Relaxed structures: I4/mcm Hf2Ge(211) on Fm-3m ScAs(100)

3 cells of Hf2Ge(211) on 9 of ScAs(100), with [01-1] along [01-3]; the film is strained by +3.5% and −2.1% in the plane and −0.3% along its normal. The learned potential PET-MAD placed the film on the substrate, for up to three pairs of terminations. DFT then relaxed up to 6 Å on each side of the interface, with the rest of the substrate held and the rest of the film rigid, and the same atoms of each slab alone.

The interface (45 As, 30 Ge, 60 Hf and 45 Sc atoms), relaxed in r2SCAN+rVV10:
180
Lattice="3.868 7.7361 0 -15.4721 3.868 0 0 0 38.4" pbc="T T F"
As -5.8 1.936 6.889
As -1.932 1.936 6.889
As -13.536 5.804 6.889
As -9.668 5.804 6.889
As -5.8 5.804 6.889
As -1.932 5.804 6.889
As 1.936 5.804 6.889
As -9.668 9.672 6.889
As -5.8 9.672 6.889
Sc -0.002 0.005 7.069
Sc -11.606 3.873 7.069
Sc -7.738 3.873 7.069
Sc -3.87 3.873 7.069
Sc -0.002 3.873 7.069
Sc -11.606 7.741 7.069
Sc -7.738 7.741 7.069
Sc -3.87 7.741 7.069
Sc -0.002 7.741 7.069
As -0.001 0.001 9.708
Sc -5.802 1.936 9.687
Sc -1.934 1.936 9.687
As -11.605 3.869 9.708
As -7.737 3.869 9.708
As -3.869 3.869 9.708
As -0.001 3.869 9.708
Sc -13.538 5.804 9.687
Sc -9.67 5.804 9.687
Sc -5.802 5.804 9.687
Sc -1.934 5.804 9.687
Sc 1.934 5.804 9.687
As -11.605 7.737 9.708
As -7.737 7.737 9.708
As -3.869 7.737 9.708
As -0.001 7.737 9.708
Sc -9.67 9.672 9.687
Sc -5.802 9.672 9.687
Sc 0 0 12.426
As -5.802 1.934 12.426
As -1.934 1.934 12.426
Sc -11.604 3.868 12.426
Sc -7.736 3.868 12.426
Sc -3.868 3.868 12.426
Sc 0 3.868 12.426
As -13.538 5.802 12.426
As -9.67 5.802 12.426
As -5.802 5.802 12.426
As -1.934 5.802 12.426
As 1.934 5.802 12.426
Sc -11.604 7.736 12.426
Sc -7.736 7.736 12.426
Sc -3.868 7.736 12.426
Sc 0 7.736 12.426
As -9.67 9.67 12.426
As -5.802 9.67 12.426
Sc -5.768 1.943 15.142
Sc -1.914 1.961 15.149
As -3.841 3.91 15.147
As 0.01 3.883 15.129
Sc -13.548 5.792 15.141
Sc -9.675 5.774 15.066
Sc -1.914 5.819 15.129
Sc 1.93 5.797 15.117
As -11.591 7.696 15.128
As -3.862 7.737 15.122
As 3.86 7.73 15.098
Sc -9.674 9.645 15.12
As -11.609 3.867 15.179
As -7.752 3.877 15.174
Sc -5.802 5.81 15.162
As -7.756 7.706 15.182
As 0.019 7.737 15.158
Sc -5.824 9.665 15.174
Sc 0.014 3.809 17.747
Sc -11.595 7.659 17.727
Sc 3.769 7.669 17.671
Sc -3.795 7.784 17.73
As -5.685 1.977 17.842
Sc -7.725 3.695 17.791
Sc -11.78 3.795 17.817
Sc -3.887 3.951 17.772
Sc -7.82 7.706 17.83
Sc 0.109 7.78 17.802
As 1.962 5.61 17.95
As -1.879 2.018 18.038
As -9.823 9.635 17.951
As -13.63 5.735 18.091
As -5.789 5.896 18.148
As -5.855 9.656 18.054
As -1.879 5.811 18.326
As -9.671 5.677 18.663
Ge 1.853 7.059 20.005
Ge -8.374 9.448 20.07
Hf -1.875 3.849 20.336
Ge -3.309 8.14 20.253
Hf 0.002 1.396 20.366
Hf -7.108 5.222 20.375
Hf -12.144 6.317 20.376
Hf -5.21 2.505 20.483
Hf -10.307 3.734 20.541
Hf -6.012 8.304 20.557
Hf -11.248 9.64 20.557
Hf -0.9 7.081 20.735
Hf -4.211 5.628 20.845
Hf 0.99 4.481 20.983
Hf -9.381 7.068 21.064
Ge -7.898 2.641 21.174
Ge -13.106 3.882 21.165
Ge -2.794 1.366 21.251
Ge -3.489 3.516 22.541
Ge -13.81 6.088 22.506
Ge -8.659 4.804 22.553
Hf 1.883 6.886 22.772
Hf -8.451 9.495 22.809
Hf -3.263 8.214 22.869
Hf -6.626 6.814 23.037
Hf -11.77 8.095 23.025
Hf -1.451 5.494 23.055
Hf -1.027 2.396 23.226
Hf -6.191 3.705 23.231
Hf -11.366 4.96 23.212
Hf -5.672 10.049 23.533
Hf -10.836 11.343 23.533
Hf -0.493 8.77 23.565
Ge 0.991 4.386 23.798
Ge -4.177 5.692 23.762
Ge -9.335 6.977 23.823
Ge 0.271 6.556 25.069
Ge -4.887 7.846 25.069
Ge -10.044 9.135 25.069
Hf -3.384 3.474 25.325
Hf -8.541 4.763 25.325
Hf -13.698 6.053 25.325
Hf -1.571 0.805 25.622
Hf -6.728 2.095 25.622
Hf -11.886 3.384 25.622
Hf 2.719 5.435 25.804
Hf -2.438 6.724 25.804
Hf -7.596 8.014 25.804
Hf -0.626 4.058 26.103
Hf -5.783 5.347 26.103
Hf -10.94 6.636 26.103
Ge -0.411 8.712 26.36
Ge -5.569 10.002 26.36
Ge -10.726 11.291 26.36
Ge 0.173 1.855 27.607
Ge -4.985 3.145 27.607
Ge -10.142 4.434 27.607
Hf 0.375 6.508 27.92
Hf -4.783 7.798 27.92
Hf -9.94 9.087 27.92
Hf -2.952 5.131 28.2
Hf -8.109 6.42 28.2
Hf -13.267 7.71 28.2
Hf -2.539 2.022 28.35
Hf -7.696 3.311 28.35
Hf -12.854 4.601 28.35
Hf 3.127 7.075 28.66
Hf -2.03 8.365 28.66
Hf -7.188 9.654 28.66
Ge -0.51 4.013 28.893
Ge -5.667 5.302 28.893
Ge -10.825 6.591 28.893
Hf 0.277 1.765 30.396
Hf -4.88 3.054 30.396
Hf -10.038 4.343 30.396
Ge -1.213 6.211 30.36
Ge -6.37 7.501 30.36
Ge -11.528 8.79 30.36
Hf 0.776 8.186 30.71
Hf -4.381 9.476 30.71
Hf -9.538 10.765 30.71
Hf 1.259 5.001 30.816
Hf -3.898 6.29 30.816
Hf -9.055 7.58 30.816
Hf -2.093 3.587 31.074
Hf -7.25 4.877 31.074
Hf -12.408 6.166 31.074
Ge 3.157 7.129 31.569
Ge -2.001 8.418 31.569
Ge -7.158 9.707 31.569

The strained slab of I4/mcm Hf2Ge(211) alone (30 Ge and 60 Hf atoms), relaxed in r2SCAN+rVV10:
90
Lattice="3.868 7.7361 0 -15.4721 3.868 0 0 0 25.6" pbc="T T F"
Ge 1.909 6.784 6.938
Ge -3.249 8.073 6.938
Ge -8.406 9.363 6.938
Hf -1.897 3.972 7.449
Hf -7.054 5.261 7.449
Hf -12.211 6.551 7.449
Hf -0.079 1.217 7.676
Hf -5.237 2.506 7.676
Hf -10.394 3.796 7.676
Hf -0.904 7.074 7.824
Hf -6.062 8.363 7.824
Hf -11.219 9.652 7.824
Ge -2.778 1.313 8.128
Ge -7.936 2.603 8.128
Ge -13.093 3.892 8.128
Hf 0.924 4.464 8.117
Hf -4.233 5.753 8.117
Hf -9.391 7.042 8.117
Ge -3.488 3.506 9.617
Ge -8.646 4.795 9.617
Ge -13.803 6.085 9.617
Hf 1.899 6.908 9.847
Hf -3.259 8.197 9.847
Hf -8.416 9.487 9.847
Hf -1.454 5.495 10.18
Hf -6.612 6.784 10.18
Hf -11.769 8.073 10.18
Hf -1.048 2.409 10.307
Hf -6.205 3.698 10.307
Hf -11.363 4.987 10.307
Hf -0.499 8.754 10.585
Hf -5.656 10.043 10.585
Hf -10.814 11.333 10.585
Ge 0.994 4.384 10.907
Ge -4.164 5.673 10.907
Ge -9.321 6.962 10.907
Ge 0.284 6.556 12.155
Ge -4.873 7.845 12.155
Ge -10.03 9.134 12.155
Hf -3.37 3.473 12.411
Hf -8.527 4.763 12.411
Hf -13.684 6.052 12.411
Hf -1.557 0.805 12.707
Hf -6.714 2.094 12.707
Hf -11.872 3.383 12.707
Hf -2.424 6.724 12.89
Hf -7.582 8.013 12.89
Hf -12.739 9.302 12.89
Hf -0.612 4.057 13.189
Hf -5.769 5.346 13.189
Hf -10.926 6.636 13.189
Ge -0.397 8.711 13.446
Ge -5.555 10.001 13.446
Ge -10.712 11.29 13.446
Ge 0.186 1.855 14.692
Ge -4.971 3.144 14.692
Ge -10.128 4.433 14.692
Hf 0.388 6.508 15.006
Hf -4.769 7.797 15.006
Hf -9.926 9.086 15.006
Hf -2.938 5.13 15.286
Hf -8.095 6.42 15.286
Hf -13.253 7.709 15.286
Hf -2.525 2.021 15.436
Hf -7.683 3.311 15.436
Hf -12.84 4.6 15.436
Hf 3.141 7.075 15.745
Hf -2.016 8.364 15.745
Hf -7.174 9.653 15.745
Ge -0.496 4.012 15.978
Ge -5.653 5.301 15.978
Ge -10.811 6.591 15.978
Ge -1.199 6.211 17.446
Ge -6.356 7.5 17.446
Ge -11.514 8.789 17.446
Hf 0.291 1.764 17.482
Hf -4.866 3.053 17.482
Hf -10.024 4.343 17.482
Hf 0.79 8.186 17.796
Hf -4.367 9.475 17.796
Hf -9.524 10.764 17.796
Hf 1.273 5 17.902
Hf -3.884 6.29 17.902
Hf -9.041 7.579 17.902
Hf -2.079 3.587 18.159
Hf -7.236 4.876 18.159
Hf -12.394 6.165 18.159
Ge 3.171 7.128 18.654
Ge -1.987 8.417 18.654
Ge -7.144 9.707 18.654
